Relaxed point defects in Dy2FeSbO7 (Imma)

Each is one defect in a periodic cell, named by the atoms that it adds and removes. Nearby atoms may have rearranged, and its site needn't be the most stable one. Unless it was free, the lattice is the bulk crystal's, which may come from another functional.

One interstitial O atom (Dy4Fe2O15Sb2), relaxed in r2SCAN+U with the lattice free:
23
Lattice="7.269 0 0 -3.6345 -3.6628 -5.216 0 7.3256 0.0001" pbc="T T T"
O -0.001 -1.835 -4.51
O 3.634 1.828 -4.397
O 3.634 -1.835 -4.05
O -1.435 0.263 -3.898
O 1.433 0.263 -3.898
O -1.435 3.392 -3.898
O 1.433 3.392 -3.898
O 3.634 1.828 -2.97
Dy -1.83 -1.835 -2.721
Dy 1.828 -1.835 -2.721
Fe -1.712 1.828 -2.632
Fe 1.711 1.828 -2.632
O -0.001 1.828 -1.769
O -0.001 5.491 -1.582
O 2.119 0.244 -1.299
O 5.148 0.244 -1.299
O 2.119 3.411 -1.299
O 5.148 3.411 -1.299
O 3.634 5.491 -0.887
Dy -0.001 0.072 -0.246
Dy -0.001 3.584 -0.246
Sb 3.634 -0.02 -0.035
Sb 3.634 3.675 -0.035
